Relaxed structures: amorphous Si52Al37Ca11 oxide

A learned potential made each cell by melting and quenching, and DFT then relaxed it at 0 K.

A cell of the glass, with its volume free (Al14Ca4O63Si19), relaxed in r2SCAN+rVV10:
100
Lattice="11.0495 0 0 0 11.0495 0 0 0 11.0495" pbc="T T T"
O 10.297 1.376 0.029
O 6.45 4.001 0.068
Al 8.017 4.732 0.076
O 0.114 7.562 0.145
Si 5.98 2.478 0.181
O 1.364 5.28 0.292
Si 7.487 7.559 0.333
Si 10.196 8.89 0.363
O 4.318 10.335 0.542
O 1.607 0.368 0.656
Si 2.739 10.268 0.814
Si 1.647 3.747 0.994
O 7.904 6.191 1.105
Ca 4.329 7.978 1.111
O 9.01 3.772 1.18
Si 1.044 6.68 1.192
Ca 6.303 10.729 1.276
Al 10.139 2.402 1.356
O 6.654 8.442 1.37
O 3.09 3.874 1.716
O 2.459 7.053 1.708
O 6.167 1.963 1.782
O 0.49 3.252 1.943
O 10.013 9.38 1.86
O 10.978 6.294 2.282
O 2.577 9.684 2.31
O 9.297 2.019 2.911
Al 8.72 3.724 2.956
Si 3.61 4.127 3.214
O 4.501 5.506 3.248
Si 6.106 2.549 3.314
O 7.021 3.896 3.336
O 7.843 10.488 3.296
Ca 7.216 6.337 3.384
Al 9.275 9.404 3.432
O 4.974 10.679 3.402
O 4.54 8.06 3.469
O 4.574 2.916 3.694
Si 10.269 6.383 3.717
Al 3.623 9.614 3.697
O 9.231 5.145 3.796
O 9.269 7.679 3.874
O 2.288 4.347 4.126
Al 8.785 0.945 4.232
O 6.83 1.459 4.316
Si 4.336 6.743 4.328
Al 6.376 10.74 4.345
O 9.809 10.505 4.742
O 0.415 6.268 4.794
Si 1.8 5.513 5.142
O 5.714 6.55 5.227
O 3.005 6.587 5.218
O 2.93 9.376 5.25
O 9.174 2.047 5.555
O 6.6 9.851 5.774
O 1.822 0.302 6.449
O 4.611 4.505 6.43
Si 2.013 9.746 6.508
Al 10.129 9.974 6.454
O 1.535 4.777 6.552
Si 5.756 5.622 6.606
O 0.537 9.041 6.559
O 7.24 5.109 6.837
Si 9.672 1.856 7.05
O 9.89 4.982 7.114
O 8.755 9.095 7.12
Si 7.289 9.809 7.237
O 0.152 2.669 7.298
O 10.146 0.395 7.407
Si 0.266 4.332 7.435
Al 1.549 1.41 7.695
O 7.338 0.257 7.807
Al 4.35 3.528 7.824
O 5.302 6.57 7.835
Al 8.392 4.459 7.932
O 2.735 9.293 7.942
O 3.039 2.303 8.091
O 8.609 2.642 8.076
O 5.84 2.828 8.301
O 6.37 8.948 8.273
Al 7.065 1.692 8.683
O 0.58 4.818 8.922
Si 5.667 7.682 8.919
Ca 10.258 6.812 8.987
O 1.162 0.761 9.209
O 1.937 7.042 9.169
O 3.528 4.41 9.265
Si 2.743 8.45 9.307
O 8.639 5.152 9.534
Al 2.089 5.356 9.601
O 4.291 8.039 9.701
Al 3.196 2.665 9.857
O 6.578 7.09 10.121
O 6.97 1.434 10.444
O 10.729 9.998 10.392
Si 0.425 0.411 10.563
O 1.738 2.939 10.684
O 8.81 8.29 10.731
O 2.276 9.168 10.68
O 4.464 2.158 10.853

A cell of the glass, with its volume free (Al14Ca4O65Si20), relaxed in r2SCAN+rVV10:
103
Lattice="11.2413 0 0 0 11.2413 0 0 0 11.2413" pbc="T T T"
O 8.094 2.096 0.122
Si 10.055 5.003 0.095
O 0.399 10.022 0.115
Si 7.887 0.487 0.259
O 2.35 4.928 0.389
O 5.445 6.278 0.598
Al 5.193 10.447 0.568
O 10.911 6.236 0.872
O 6.391 0.359 0.967
Al 4.229 7.372 1.138
O 1.619 2.521 1.181
O 9.207 4.242 1.224
O 8.937 10.965 1.178
Si 8.187 3.022 1.461
O 7.789 6.439 1.595
O 6.686 3.711 1.676
Si 2.125 3.974 1.694
O 4.949 8.995 1.696
O 3.966 0.02 1.756
Al 6.375 5.434 1.816
Ca 1.079 0.036 1.936
O 3.579 3.817 2.386
O 9.151 8.512 2.389
Ca 5.311 1.956 2.491
Si 0.044 6.041 2.505
O 0.967 4.707 2.597
O 3.382 6.949 2.57
Al 9.367 10.195 2.646
O 8.567 2.123 2.703
O 2.445 9.36 2.653
Si 3.978 9.918 2.677
Si 8.641 7.086 2.827
O 0.854 7.315 3.102
O 9.865 6.067 3.258
Si 2.336 7.837 3.407
O 10.986 10.322 3.407
O 5.643 5.583 3.482
Al 4.175 4.538 3.869
O 7.637 7.202 4.087
O 4.595 9.974 4.146
O 8.727 10.906 4.196
Al 8.315 1.416 4.278
O 6.562 1.507 4.386
O 4.649 3.046 4.605
O 3 5.416 4.707
Si 6.369 6.484 4.746
O 2.828 8.253 4.897
Al 10.209 10.241 5.058
O 5.356 7.646 5.229
Si 4.29 8.848 5.329
O 9.034 2.336 5.509
Si 5.588 2.114 5.55
O 6.764 5.438 5.843
O 10.939 0.121 6.114
O 4.798 0.827 6.125
O 9.9 8.818 6.063
Si 2.674 5.397 6.264
O 1.699 6.621 6.614
O 4.362 9.604 6.739
O 6.227 2.883 6.798
O 2.051 3.994 6.754
O 4.109 5.638 7.047
Al 9.157 2.361 7.186
Al 6.891 4.41 7.203
Si 5.062 11.005 7.308
Si 0.29 0.621 7.474
O 1.883 0.683 7.506
Si 9.596 8.303 7.56
O 6.604 10.639 7.601
O 10.977 2.228 7.696
O 8.781 6.881 7.718
O 8.519 3.954 7.801
Al 0.85 3.589 7.886
O 8.685 0.915 7.979
O 11.021 5.036 7.955
Al 0.72 6.56 7.977
Al 9.357 5.377 8.395
O 10.985 7.929 8.43
O 8.731 9.407 8.397
Si 4.711 5.858 8.509
Si 7.953 10.844 8.48
O 6.276 5.418 8.574
O 4.384 0.281 8.662
O 11.099 10.964 8.803
Al 2.71 11.233 8.865
O 4.658 7.43 8.975
O 2.646 9.45 9.163
O 1.634 6.178 9.441
O 1.783 3.427 9.459
O 3.939 4.925 9.576
Si 3.854 8.602 9.81
Si 2.4 4.875 10.026
O 7.676 10.996 10.078
O 1.824 0.731 10.243
O 9.136 5.684 10.156
Si 0.294 0.013 10.341
Ca 7.117 6.892 10.275
O 5.078 9.508 10.382
O 11.05 3.962 10.705
Ca 0.828 8.004 10.673
Al 0.818 2.513 10.822
O 10.814 1.281 11.012
O 3.148 7.872 11.106

A cell of the glass, with its volume free (Al14Ca4O63Si19), relaxed in r2SCAN+rVV10:
100
Lattice="11.0122 0 0 0 11.0122 0 0 0 11.0122" pbc="T T T"
O 8.592 1.282 0.174
O 9.864 5.597 0.243
Si 6.557 5.405 0.613
Al 0.532 6.051 0.697
O 6.064 0.433 0.753
O 6.548 8.744 0.803
Al 5.219 9.935 0.756
O 5.115 5.923 1.117
Si 7.555 0.771 1.303
O 8.943 7.93 1.336
O 1.951 0.329 1.421
O 1.616 4.866 1.354
O 7.605 5.443 1.838
Al 9.114 6.269 1.799
O 3.907 9.598 1.786
Si 7.795 8.863 1.858
O 8.177 10.427 1.98
O 10.901 6.626 2.25
O 5.42 3.666 2.381
Si 2.656 10.314 2.426
O 7.461 1.893 2.459
Si 1.888 4.306 2.84
Al 4.901 5.292 2.791
O 1.596 9.212 3.014
O 1.644 2.79 3.139
O 7.181 8.268 3.241
Si 6.421 2.819 3.262
O 3.245 5.04 3.51
O 3.179 0.246 3.703
O 9.171 5.843 3.776
Si 10.75 6.228 3.795
O 5.698 10.336 3.808
O 0.918 5.142 4.065
O 5.867 5.962 4.058
O 5.425 1.855 4.201
Si 4.677 0.436 4.32
O 7.215 3.62 4.426
Si 1.42 8.487 4.45
Al 7.451 5.389 4.479
Si 6.628 9.149 4.471
O 0.06 7.549 4.689
O 2.667 7.474 4.792
Ca 1.308 1.682 4.93
O 8.01 9.792 5.014
Al 2.568 5.413 5.299
O 5.679 8.404 5.509
O 1.24 9.648 5.529
Al 4.193 7.604 5.84
O 4.431 0.425 5.916
O 2.452 3.649 5.85
O 9.662 0.744 5.974
O 7.965 5.694 6.183
Si 8.622 10.552 6.298
Ca 6.316 2.316 6.423
O 3.904 5.97 6.367
O 0.206 2.851 6.758
O 1.06 5.521 6.753
O 8.375 3.143 6.856
O 7.299 0.217 7.007
Si 1.363 3.943 7.038
Ca 10.201 7.021 7.144
O 3.48 8.724 7.122
Al 1.807 9.461 7.133
Al 9.71 2.063 7.156
O 9.306 9.419 7.236
Si 3.78 0.456 7.382
Si 7.928 4.609 7.393
O 2.237 0.093 7.492
O 3.917 2.001 7.818
O 6.402 4.3 7.996
O 4.791 10.473 8.235
O 0.836 8.555 8.262
O 2.022 3.687 8.541
O 8.981 5.084 8.513
Ca 4.346 5.68 8.501
O 5.505 7.663 8.531
Al 6.556 0.003 8.593
Si 4.302 8.778 8.694
O 9.558 1.497 8.757
O 6.355 1.656 8.959
Al 9.085 9.245 8.972
Si 3.182 2.693 9.132
O 9.321 7.566 9.142
O 7.345 9.584 9.287
O 3.056 7.883 9.367
Al 6.084 3.25 9.491
O 4.346 3.657 9.684
Si 1.563 8.453 9.745
Al 8.852 6.113 9.908
O 2.731 1.499 10.124
Al 6.44 8.194 10.055
O 9.896 10.248 10.074
Si 9.797 0.834 10.187
O 4.881 9.248 10.212
O 1.774 10.01 10.232
O 7.147 6.533 10.444
O 0.959 7.385 10.736
O 0.243 1.286 10.755
O 6.806 4.052 10.803
Si 1.64 0.508 10.857

A cell of the glass, with its volume free (Al14Ca4O63Si19), relaxed in r2SCAN+rVV10:
100
Lattice="10.9255 0 0 0 10.9255 0 0 0 10.9255" pbc="T T T"
Si 4.464 8.342 0.014
O 0.494 8.76 0.008
Al 10.856 3.914 0.143
Ca 8.139 6.269 0.174
O 2.301 0.946 0.289
O 4.371 9.832 0.52
O 6.923 10.852 0.462
O 9.186 4.357 0.625
O 4.329 2.285 0.78
Si 4.762 5.667 0.791
O 1.656 3.682 0.874
Si 10.097 8.923 0.905
O 5.229 7.232 0.969
O 6.097 4.766 1.094
Al 3.735 0.405 1.183
Al 5.554 3.173 1.639
O 7.141 2.331 1.75
O 9.925 7.595 1.832
Al 8.476 3.452 1.923
O 3.645 5.225 1.893
O 10.252 10.195 1.937
Al 6.791 0.575 2.028
Ca 0.891 1.383 2.043
Si 2.162 4.631 2.161
O 1.155 5.83 2.446
O 5.141 0.505 2.605
O 2.753 0.234 2.738
O 10.022 3.319 2.859
O 7.914 10.845 3.103
Al 0.007 6.901 3.183
O 2.243 3.453 3.282
O 5.149 3.466 3.332
Si 9.433 10.545 3.354
O 7.91 4.352 3.466
Si 3.992 0.18 3.801
O 10.307 0.887 3.843
Si 9.503 4.347 4.032
O 9.946 5.843 4.132
Al 3.649 3.12 4.238
Al 6.474 3.838 4.424
O 9.474 9.362 4.453
O 4.214 9.698 4.49
O 0.622 7.878 4.606
O 3.86 1.46 4.815
O 6.963 2.306 5.016
Al 10.108 1.775 5.323
O 4.101 6.852 5.358
O 9.751 3.564 5.459
Si 10.537 8.798 5.515
O 3.739 4.118 5.625
O 6.077 4.912 5.722
Al 4.526 8.554 5.752
O 0.678 1.708 6.143
O 8.876 1.071 6.324
Si 4.503 5.503 6.261
Ca 1.899 6.851 6.448
O 0.381 9.955 6.357
Si 7.502 1.891 6.467
O 9.811 7.867 6.635
O 5.885 9.293 6.618
O 3.237 8.745 6.986
Si 0.84 0.434 7.083
O 8.426 5.581 7.135
O 6.311 1.013 7.154
Ca 4.058 2.105 7.192
O 2.456 0.344 7.266
O 7.803 3.279 7.307
Al 9.561 4.119 7.252
O 5.598 6.428 7.354
O 0.087 5.304 7.471
O 3.314 5.572 7.514
Al 6.73 4.757 7.55
Si 8.853 7.076 7.664
Si 6.064 10.418 7.734
O 5.273 3.861 8.017
Si 3.171 9.997 7.984
O 7.558 7.9 8.088
O 4.578 10.686 8.403
O 0.164 0.613 8.538
O 10.014 3.046 8.576
Si 6.227 7.128 8.649
Al 3.862 4.534 8.824
O 1.238 7.321 8.776
Si 0.178 6.07 8.891
O 7.156 10.181 8.878
O 2.947 3.065 9.134
O 9.634 6.803 9.101
O 2.249 9.66 9.24
Si 10.191 1.669 9.394
O 6.868 5.8 9.351
O 5.285 8.13 9.51
O 8.896 0.821 9.867
Si 1.712 8.349 9.977
O 0.497 5.26 10.191
Si 7.947 10.499 10.239
O 4.143 5.352 10.296
O 10.802 2.176 10.829
Al 2.786 2.541 10.765
O 2.94 7.74 10.811
O 8.825 9.174 10.817

A cell of the glass, with its volume free (Al14Ca4O65Si20), relaxed in r2SCAN+rVV10:
103
Lattice="11.0091 0 0 0 11.0091 0 0 0 11.0091" pbc="T T T"
O 9.488 4.77 0.234
O 6.041 5.109 0.267
O 10.291 0.079 0.464
O 0.796 9.011 0.698
Ca 3.091 9.665 0.89
O 4.913 0.386 1.035
O 8.884 7.633 1.012
Al 8.749 0.539 1.087
O 4.36 7.675 1.09
O 1.761 4.75 1.178
Si 7.588 8.573 1.204
O 9.311 2.358 1.356
O 5.662 2.867 1.651
Si 6.186 4.392 1.703
O 8.065 10.015 1.845
O 0.148 6.768 2.007
Si 0.633 8.291 2.139
Si 5.007 1.51 2.226
O 7.616 4.593 2.338
Si 0.875 5.331 2.412
Al 5.122 7.098 2.538
O 6.704 7.912 2.475
O 3.5 1.761 2.731
O 10.501 4.495 2.7
O 5.149 5.264 2.652
O 2.132 8.325 2.749
Al 10.271 2.57 2.908
O 10.65 9.208 3.103
O 1.569 0.07 3.233
O 9.918 0.772 3.198
O 0.985 2.568 3.207
Al 8.905 4.911 3.397
O 5.947 1.063 3.486
Si 2.163 1.584 3.61
O 1.828 5.633 3.652
Si 0.036 10.715 3.654
Ca 8.28 8.913 3.933
O 4.194 6.938 4.11
Al 2.434 7.209 4.114
O 9.134 3.308 4.228
Al 4.746 5.198 4.44
O 8.689 6.221 4.528
Si 6.266 0.948 5.077
O 2.536 1.66 5.188
O 3.945 3.866 5.153
O 6.304 5.266 5.169
O 10.981 10.601 5.276
O 1.553 7.825 5.429
O 6.901 7.869 5.401
O 6.672 10.418 5.36
O 7.608 1.717 5.572
Si 7.416 6.334 5.557
Si 8.833 2.747 5.72
O 5.054 1.556 5.96
Si 3.693 2.513 6.003
O 10.254 2.015 6.153
Al 6.442 9.141 6.511
Si 10.596 0.48 6.558
O 8.519 3.706 6.926
Si 0.909 7.965 6.874
O 10.312 8.218 6.906
O 7.766 6.234 7.149
O 4.919 9.086 7.286
O 9.351 10.885 7.348
O 3.226 2.72 7.534
O 0.851 0.724 7.592
O 1.589 9.251 7.611
O 1.363 6.699 7.789
O 7.642 8.844 7.841
Al 9.381 9.243 7.973
Al 8.64 4.987 8.21
O 10.426 5.01 8.197
O 3.361 0.022 8.308
Ca 0.337 2.925 8.33
Si 1.811 10.627 8.351
Al 7.359 7.29 8.58
Si 4.569 9.955 8.591
Ca 7.464 2.039 8.653
Si 0.589 5.885 8.942
O 7.123 4.365 8.974
Al 3.968 2.966 9.141
O 4.43 4.641 9.146
O 5.863 10.721 9.127
O 5.836 6.748 9.324
O 8.604 6.503 9.421
O 9.36 2.725 9.526
O 1.57 4.664 9.469
O 5.415 2.158 9.636
O 10.062 9.279 9.555
Si 5.854 5.069 9.655
O 4.041 9.012 9.836
O 1.369 10.602 9.916
O 0.144 6.74 10.202
O 2.896 2.776 10.529
Al 5.875 0.747 10.561
Al 5.175 7.891 10.572
Si 0 9.983 10.619
O 7.539 0.95 10.924
O 0.385 2.91 10.946
Si 1.735 3.806 10.874
Al 9.566 6.476 10.894
O 6.711 8.652 10.874
Si 9.771 3.224 11.004
